Relaxed surfaces of La6Ir3Cd (P21/m)

Miller indices refer to the conventional cell with roughly a = 11.9 Å, b = 4.3 Å, c = 12.2 Å, beta = 108.2°. A slab's termination, or an adsorbate's site, needn't be the most stable one. Unless it was free, the lattice is the bulk crystal's, which may come from another functional.

A (11-1) slab (10 Cd, 30 Ir and 60 La atoms), relaxed in r2SCAN+rVV10:
100
Lattice="12.9493 0 0 -5.1821 11.988 0 0 0 34.7187" pbc="T T F"
Cd 5.568 8.579 7.795
La 6.6 11.968 8.007
La 8.322 2.251 8.627
La 1.715 2.795 8.618
Ir 0.233 9.55 8.717
La -1.719 4.469 9.047
Ir 7.693 9.878 8.988
La 2.617 10.267 9.249
La 5.85 5.558 9.325
La 1.449 6.775 9.747
La 8.996 7.473 9.721
La 4.873 0.496 9.784
Ir -0.488 2.03 9.879
Ir 8.539 4.652 9.906
Ir 7.598 0.727 10.734
Cd 3.619 3.888 10.93
La 5.829 9.231 10.982
La -0.813 9.141 11.121
La -4.165 11.691 11.063
Ir -0.775 6.221 11.165
Ir 7.067 6.557 11.644
La 10.425 1.133 11.827
La 7.039 3.241 12.043
La 0.381 3.753 12.154
Cd 2.661 8.711 12.25
Ir -1.4 11.666 12.193
La 9.992 5.417 12.798
Ir 6.888 10.823 13.039
La 1.345 11.664 13.179
La 4.777 6.191 13.256
La 3.578 2.079 13.748
La 7.873 8.214 13.83
Ir 11.118 2.982 13.894
La 0.279 7.243 13.929
La -2.251 10.349 14.55
Ir 6.282 2.169 14.63
La 4.72 10.067 14.741
La -0.281 0.758 15.053
Cd 2.242 4.791 15.06
Ir -2.231 7.266 15.103
La 9.052 2.029 15.7
Ir 5.833 7.393 15.671
Cd 1.352 9.738 15.927
Ir 2.462 0.673 16.064
La -1.163 4.62 16.15
La 5.797 4.305 16.353
La 8.654 6.483 16.846
La 5.197 0.677 16.911
Ir 5.528 11.73 16.927
La 3.362 7.239 17.084
La -1.194 8.377 17.635
La 2.153 2.951 17.808
Ir 9.589 3.886 17.792
La 6.463 9.133 17.872
La -3.629 11.311 18.366
La 3.33 10.996 18.568
Ir 4.888 2.955 18.655
Cd 0.816 5.878 18.792
La 11.247 1.599 19.019
Ir 9.284 8.223 19.047
Ir 4.399 8.35 19.616
La 7.631 2.87 19.665
Cd -0.074 10.825 19.659
La 10.397 5.549 19.977
Ir 1.067 1.459 20.089
La 4.419 5.267 20.169
Ir 9.181 0.646 20.824
La 1.889 8.373 20.79
La 7.244 7.402 20.889
La 3.772 1.549 20.97
La 0.822 3.952 21.539
La -2.609 9.425 21.463
Ir 8.229 4.793 21.679
La 5.125 10.199 21.92
Ir 3.567 3.95 22.526
Cd -0.493 6.905 22.469
La 1.786 11.863 22.564
La 0.311 0.387 22.675
La 9.874 2.495 22.892
Ir 8.05 9.059 23.075
La 2.981 6.475 23.598
Ir 2.942 9.395 23.554
La 6.333 3.925 23.656
La 9.288 6.385 23.737
Cd -1.451 11.729 23.789
Ir -0.249 2.901 23.985
Ir 7.838 1.598 24.84
Ir 6.578 10.964 24.812
La 2.476 3.132 24.935
La 6.121 8.143 24.998
La 0.719 8.841 24.972
La -3.683 10.058 25.394
La -0.449 5.349 25.47
Ir 7.424 5.738 25.73
La 3.887 11.147 25.671
Ir 1.935 6.066 26.001
La 5.635 0.833 26.101
La 11.977 1.377 26.091
La 8.517 3.649 26.712
Cd 9.549 7.037 26.924
